Relaxed surfaces of Ba2Mg2LiAl5N8 (P-1)

Miller indices refer to the conventional cell with roughly a = 6.0 Å, b = 7.7 Å, c = 10.2 Å, alpha = 82.7°, beta = 76.5°, gamma = 79.3°. A slab's termination, or an adsorbate's site, needn't be the most stable one. Unless it was free, the lattice is the bulk crystal's, which may come from another functional.

A (01-1) slab (20 Al, 8 Ba, 4 Li, 8 Mg and 32 N atoms), relaxed in r2SCAN:
72
Lattice="5.9888 0 0 2.1414 12.9478 0 0 0 27.3696" pbc="T T F"
Ba 5.454 1.607 8.011
Ba 3.416 7.724 7.978
N 1.906 6.046 8.837
N 3.021 2.489 8.997
N 6.133 12.492 9.015
N 7.135 8.983 9.069
Mg 1.722 4.072 9.183
Mg 5.801 10.512 9.209
Al 6.686 7.246 9.391
Al 2.736 0.773 9.612
N 5.894 3.542 10.022
N 1 0.19 10.076
N 5.076 6.856 10.176
N 4.065 9.903 10.248
Al 4.119 2.963 10.449
Li 3.009 6.112 10.536
Al 2.179 9.452 10.519
Al 7.265 12.682 10.469
Al 5.433 5.131 10.966
Li 0.663 1.962 11.056
Al 3.588 11.58 11.05
Al 4.476 8.316 11.195
N 4.15 1.192 11.332
N 7.691 11.075 11.419
N 3.695 4.45 11.506
N 2.56 7.947 11.653
Mg 1.954 4.029 12.482
N 6.493 5.53 12.568
Al 7.033 7.335 12.649
Mg 6.045 10.569 12.584
N 4.507 11.928 12.635
Al 2.833 0.813 12.669
N 5.549 8.539 12.755
N 1.436 2.075 12.878
Ba 4.991 3.121 13.607
Ba 3.94 6.291 13.581
Ba 3.074 9.772 13.789
Ba 8.012 12.942 13.763
N 3.437 1.041 14.492
N 1.465 7.524 14.615
Al 2.04 2.303 14.701
N 2.507 4.135 14.734
Al 5.97 8.728 14.721
Mg 0.969 5.494 14.785
N 6.511 10.534 14.802
Mg 5.06 12.034 14.887
N 4.455 8.117 15.716
N 3.319 11.613 15.863
N 0.723 1.924 16.038
N 5.312 4.988 15.95
Al 2.538 7.747 16.175
Li 4.21 1.154 16.313
Al 3.426 4.483 16.319
Al 7.57 10.932 16.404
Li 4.005 9.951 16.833
Al 0.754 0.152 16.92
Al 5.738 3.382 16.9
Al 4.836 6.612 16.851
N 2.949 6.16 17.121
N 1.938 9.207 17.193
N 3.873 2.925 17.293
N 7.109 12.521 17.347
Al 2.137 2.343 17.757
Al 6.317 8.817 17.979
Mg 1.213 5.551 18.16
Mg 5.292 11.991 18.187
N 5.868 7.08 18.301
N 1.852 0.626 18.372
N 0.881 3.571 18.354
N 5.108 10.017 18.532
Ba 5.407 1.509 19.359
Ba 3.598 8.339 19.392

A (100) slab (20 Al, 8 Ba, 4 Li, 8 Mg and 32 N atoms), relaxed in r2SCAN:
72
Lattice="7.6825 0 0 1.2871 10.0993 0 0 0 27.3243" pbc="T T F"
Ba 6.622 7.34 7.91
Ba 0.172 0.61 8.045
N 1.654 7.246 8.931
N 2.586 0.175 9.026
N 5.211 2.232 8.989
N 7.148 5.003 9.046
Li 3.476 8.227 9.017
Al 4.358 0.653 9.177
Al 1.202 5.518 9.234
Al 6.549 3.319 9.646
N 6.886 9.511 9.817
N 4.936 7.075 9.888
N 0.286 2.118 10.17
Mg 3.927 3.277 10.209
N 2.323 4.539 10.26
Al 6.206 5.814 10.526
Mg 8.539 8.212 10.503
Al 1.818 0.696 10.641
Mg 3.27 6.287 10.71
Al 5.802 8.374 10.923
Mg 6.646 0.804 11.058
Al 1.38 3.247 11.174
N 5.569 4.19 11.225
N 2.811 1.968 11.605
N 7.137 7.099 11.575
N 1.985 9.619 11.597
Li 0.892 5.943 12.396
N 4.951 9.225 12.413
Al 6.449 3.372 12.627
Al 3.976 0.974 12.719
N 2.861 6.716 12.714
Al 3.155 8.58 12.71
N 5.842 1.536 12.823
N 0.585 3.844 12.771
Ba 3.322 4.091 13.367
Ba 7.715 8.867 13.633
Ba 5.513 6.576 13.692
Ba 0.936 1.253 13.957
N 6.099 3.808 14.501
N 3.674 1.5 14.553
Al 7.965 4.37 14.605
Al 2.391 6.863 14.614
N 2.685 8.727 14.61
Al 5.492 1.972 14.697
N 8.277 6.218 14.912
Li 4.654 9.5 14.928
N 1.448 3.376 15.72
N 3.56 5.824 15.728
N 6.091 8.344 15.749
N 6.372 1.153 16.099
Al 2.878 2.097 16.15
Mg 5.295 4.54 16.266
Al 7.426 7.069 16.401
Mg 2.275 9.156 16.615
Al 2.44 4.647 16.684
Mg 4.689 7.231 16.821
Al 7.022 9.629 16.798
N 1.935 0.805 17.064
Mg 0.332 2.067 17.115
N 3.973 3.226 17.154
N 8.292 8.368 17.437
N 6.342 5.932 17.507
Al 5.392 2.025 17.678
Al 7.583 4.69 18.147
Al 4.343 9.925 18.09
N 4.793 0.341 18.278
N 6.73 3.112 18.335
N 1.673 5.168 18.298
Li 2.07 7.216 18.307
N 3.891 8.197 18.393
Ba 4.086 4.733 19.28
Ba 6.606 8.103 19.414

A (111) slab (30 Al, 12 Ba, 6 Li, 12 Mg and 48 N atoms), relaxed in r2SCAN with the first 44 atoms held:
108
Lattice="8.8617 0 0 2.563 10.1599 0 0 0 30.3727" pbc="T T F"
Mg 2.904 3.795 12.188
Mg 8.629 8.979 12.192
Li 1.942 1.102 12.508
Al 7.456 6.132 12.58
Al 2.896 9.071 12.847
Li 5.847 3.942 12.918
Mg 4.885 1.249 13.238
Mg 1.723 6.224 13.234
N 0.131 0.436 13.943
N 6.451 2.356 13.929
Ba 8.982 3.404 13.883
N 5.924 5.866 13.869
N 3.212 7.53 13.93
Ba 5.874 8.694 13.927
N 8.685 6.414 14.039
N 2.884 4.562 14.129
N 3.12 1.308 14.227
N 8.573 9.568 14.165
Al 4.166 5.851 14.623
Al 7.246 0.747 14.685
Al 8.874 8.013 15.114
Al 1.527 0.807 15.212
Al 3.138 2.958 15.16
Al 7.215 5.911 15.259
Al 6.28 3.017 15.688
Al 3.062 8.074 15.75
N 1.544 2.457 16.146
N 7.516 4.356 16.208
N 4.344 9.362 16.243
N 7.404 7.51 16.334
N 7.076 1.408 16.444
N 4.533 3.328 16.429
Ba 1.354 5.23 16.446
N 4.015 6.395 16.442
Ba 4.544 0.361 16.49
N 10.165 8.059 16.504
Mg 8.642 2.515 17.134
Mg 5.505 7.7 17.139
Al 4.332 4.853 17.526
Li 10.243 9.982 17.455
Al 8.633 7.792 17.793
Li 2.723 2.663 17.865
Mg 7.46 4.945 18.181
Mg 4.323 10.13 18.185
Li 8.794 5.361 8.199
Mg 8.191 2.319 8.468
Al 2.529 0.396 8.641
Ba 3.318 4.636 8.566
Mg 5.045 7.437 8.561
Ba 8.7 9.492 8.615
N 9.54 3.741 8.939
N 6.065 9.096 8.938
N 0.707 0.673 9.095
N 3.241 1.984 9.072
N 5.982 5.747 9.143
N 8.947 7.017 9.149
N 6.392 2.409 9.291
N 3.177 7.572 9.262
Al 1.555 2.302 9.789
Al 7.431 6.555 10.015
Al 6.229 4.134 10.082
Al 4.732 2.007 10.206
Al 10.454 7.156 10.2
Al 3.209 9.212 10.164
Al 9.424 4.422 10.72
Al 6.198 9.264 10.851
N 4.72 3.647 11.162
N 4.921 0.42 11.269
N 7.648 4.839 11.26
N 1.853 5.629 11.273
N 10.542 8.837 11.339
Ba 7.652 1.506 11.53
N 1.248 2.779 11.529
Ba 4.439 6.423 11.498
N 7.079 7.659 11.532
N 4.446 9.357 11.626
N 2.782 4.567 18.747
N 3.417 0.986 18.844
Ba 5.875 2.258 18.843
N 9.011 6.265 18.84
Ba 2.788 7.501 18.875
N 5.547 5.087 19.033
N 8.605 3.344 19.104
N 5.375 8.295 19.1
N 8.442 9.086 19.113
N 8.806 0.118 19.211
Al 9.892 4.66 19.522
Al 6.665 9.502 19.653
Al 8.794 1.757 20.167
Al 4.018 4.713 20.208
Al 5.636 6.768 20.173
Al 9.86 9.79 20.291
Al 8.658 7.37 20.358
Al 3.11 1.462 20.584
N 7.135 1.355 21.081
N 4.05 6.352 21.111
N 7.142 6.907 21.224
N 10.107 8.177 21.23
N 1.424 1.78 21.301
N 3.957 3.091 21.278
N 3.986 0.023 21.434
N 10.024 4.828 21.435
Al 2.136 3.368 21.732
Ba 7.389 4.432 21.757
Mg 2.182 6.487 21.811
Ba 3.909 9.288 21.806
Mg 5.336 1.445 21.904
Li 7.296 8.563 22.174

A (01-1) slab (30 Al, 12 Ba, 6 Li, 12 Mg and 48 N atoms), relaxed in r2SCAN with the first 44 atoms held:
108
Lattice="5.9888 0 0 2.1414 12.9478 0 0 0 33.113" pbc="T T F"
N 5.552 8.537 12.733
N 1.46 2.075 12.859
Ba 4.996 3.102 13.643
Ba 3.912 6.304 13.609
Ba 5.866 0.013 13.726
Ba 3.102 9.759 13.761
N 3.413 1.041 14.511
N 1.462 7.527 14.636
Al 2.013 2.288 14.714
Al 5.985 8.741 14.728
N 6.522 10.546 14.727
N 2.514 4.115 14.774
Mg 0.981 5.49 14.804
Mg 5.072 12.041 14.871
N 4.442 8.147 15.69
N 3.347 11.613 15.839
N 0.555 1.906 15.909
N 5.355 4.977 15.996
Al 2.521 7.792 16.204
Li 4.272 1.213 16.281
Al 3.473 4.468 16.312
Al 7.584 10.914 16.289
Al 0.796 0.233 16.824
Al 4.907 6.679 16.801
Li 4.108 9.934 16.832
Al 5.859 3.355 16.909
N 3.025 6.17 17.117
N 1.836 9.241 17.204
N 7.174 12.482 17.274
N 3.938 3 17.423
Mg 5.45 12.054 18.242
Mg 1.41 5.657 18.309
N 5.866 7.032 18.339
N 1.858 0.601 18.386
Al 2.395 2.406 18.385
Al 6.367 8.859 18.399
N 0.929 3.62 18.477
N 4.967 10.106 18.602
Ba 5.278 1.388 19.352
Ba 2.514 11.134 19.387
Ba 4.468 4.843 19.504
Ba 3.384 8.045 19.47
N 6.92 9.072 20.254
N 2.828 2.61 20.38
Ba 5.447 1.624 8.011
Ba 3.423 7.715 7.97
N 1.918 6.039 8.834
N 3.031 2.49 9.009
N 6.129 12.492 9.011
N 7.138 8.971 9.059
Mg 1.729 4.069 9.194
Mg 5.809 10.506 9.205
Al 6.691 7.233 9.384
Al 2.73 0.77 9.6
N 5.9 3.544 10.033
N 0.999 0.189 10.061
N 5.084 6.843 10.173
N 4.068 9.892 10.237
Al 4.126 2.959 10.468
Li 3.021 6.106 10.534
Al 2.182 9.442 10.509
Al 7.268 12.679 10.458
Al 5.433 5.126 10.985
Al 3.591 11.576 11.032
Li 0.659 1.957 11.055
Al 4.482 8.304 11.183
N 4.176 1.188 11.347
N 7.695 11.068 11.395
N 3.698 4.451 11.519
N 2.56 7.937 11.653
Mg 1.954 4.022 12.473
N 6.494 5.524 12.591
Al 7.025 7.331 12.647
Mg 6.053 10.567 12.564
N 4.512 11.93 12.615
Al 2.839 0.814 12.665
Al 5.541 10.333 20.448
Mg 2.327 0.58 20.549
Al 1.355 3.816 20.466
N 1.886 5.623 20.522
N 6.009 12.165 20.498
Mg 6.426 7.125 20.64
N 5.82 3.21 21.46
N 4.682 6.696 21.594
N 0.685 0.079 21.717
N 4.204 9.958 21.766
Al 3.898 2.842 21.93
Al 2.947 6.021 22.128
Li 1.732 9.19 22.058
Al 6.93 12.519 22.081
Al 6.198 1.705 22.604
Li 5.359 5.041 22.579
Al 4.254 8.188 22.645
Al 3.253 11.416 22.655
N 4.312 1.255 22.876
N 3.296 4.304 22.94
N 2.48 7.603 23.08
N 7.381 10.958 23.052
Al 5.65 10.377 23.513
Al 1.689 3.913 23.729
Mg 2.571 0.641 23.908
Mg 6.651 7.078 23.919
N 1.242 2.176 24.054
N 5.349 8.657 24.104
N 4.393 11.603 24.102
N 6.462 5.108 24.279
Ba 4.957 3.431 25.143
Ba 2.933 9.523 25.102
